Relaxed structures: CsMgAs

In CsMgAs, every Mg atom was replaced by Zn, Sr or Ba. Each began in the structure of CsMgAs, and the atoms and the lattice relaxed within its symmetry.

CsMgAs (P4/nmm), relaxed in PBEsol (VASP):
{"group": "P4/nmm", "origin": 2, "cell": {"a": 4.609, "c": 8.52}, "sites": [["As", "2c", 0.25, 0.25, 0.1713], ["Cs", "2c", 0.25, 0.25, 0.6454], ["Mg", "2a", 0.25, 0.75, 0]]}

CsMgAs (P4/nmm), relaxed in LDA (Quantum ESPRESSO):
{"group": "P4/nmm", "origin": 2, "cell": {"a": 4.54, "c": 8.289}, "sites": [["As", "2c", 0.25, 0.25, 0.1749], ["Cs", "2c", 0.25, 0.25, 0.639], ["Mg", "2a", 0.25, 0.75, 0]]}

CsZnAs (P4/nmm), relaxed in LDA (Quantum ESPRESSO):
{"group": "P4/nmm", "origin": 2, "cell": {"a": 4.295, "c": 8.354}, "sites": [["As", "2c", 0.25, 0.25, 0.1674], ["Cs", "2c", 0.25, 0.25, 0.6495], ["Zn", "2a", 0.25, 0.75, 0]]}

CsSrAs (P4/nmm), relaxed in PBEsol (VASP):
{"group": "P4/nmm", "origin": 2, "cell": {"a": 5.41, "c": 8.195}, "sites": [["As", "2c", 0.25, 0.25, 0.187], ["Cs", "2c", 0.25, 0.25, 0.6215], ["Sr", "2a", 0.25, 0.75, 0]]}

CsSrAs (P4/nmm), relaxed in LDA (Quantum ESPRESSO):
{"group": "P4/nmm", "origin": 2, "cell": {"a": 5.306, "c": 8.049}, "sites": [["As", "2c", 0.25, 0.25, 0.1905], ["Cs", "2c", 0.25, 0.25, 0.6226], ["Sr", "2a", 0.25, 0.75, 0]]}

CsBaAs (P4/nmm), unstable to distortion according to a learned potential, relaxed in r2SCAN (VASP):
{"group": "P4/nmm", "origin": 2, "cell": {"a": 5.732, "c": 8.371}, "sites": [["As", "2c", 0.25, 0.25, 0.1927], ["Ba", "2a", 0.25, 0.75, 0], ["Cs", "2c", 0.25, 0.25, 0.6178]]}

CsBaAs (P4/nmm), unstable to distortion according to a learned potential, relaxed in PBEsol (VASP):
{"group": "P4/nmm", "origin": 2, "cell": {"a": 5.612, "c": 8.271}, "sites": [["As", "2c", 0.25, 0.25, 0.1976], ["Ba", "2a", 0.25, 0.75, 0], ["Cs", "2c", 0.25, 0.25, 0.6191]]}

CsBaAs (P4/nmm), unstable to distortion according to a learned potential, relaxed in LDA (Quantum ESPRESSO):
{"group": "P4/nmm", "origin": 2, "cell": {"a": 5.499, "c": 8.148}, "sites": [["As", "2c", 0.25, 0.25, 0.204], ["Ba", "2a", 0.25, 0.75, 0], ["Cs", "2c", 0.25, 0.25, 0.6226]]}
